Relaxed crystal structures

Ba2AsS3I (Pnma), relaxed in r2SCAN+rVV10:
{"group": "Pnma", "cell": {"a": 12.422, "b": 6.963, "c": 9.702}, "sites": [["Ba", "4c", 0.1383, 0.25, 0.1677], ["Ba", "4c", 0.16, 0.25, 0.6895], ["As", "4c", 0.4058, 0.25, 0.9732], ["S", "4c", 0.3992, 0.25, 0.2038], ["S", "8d", 0.21, 0.5104, 0.4268], ["I", "4c", 0.4421, 0.25, 0.5967]]}
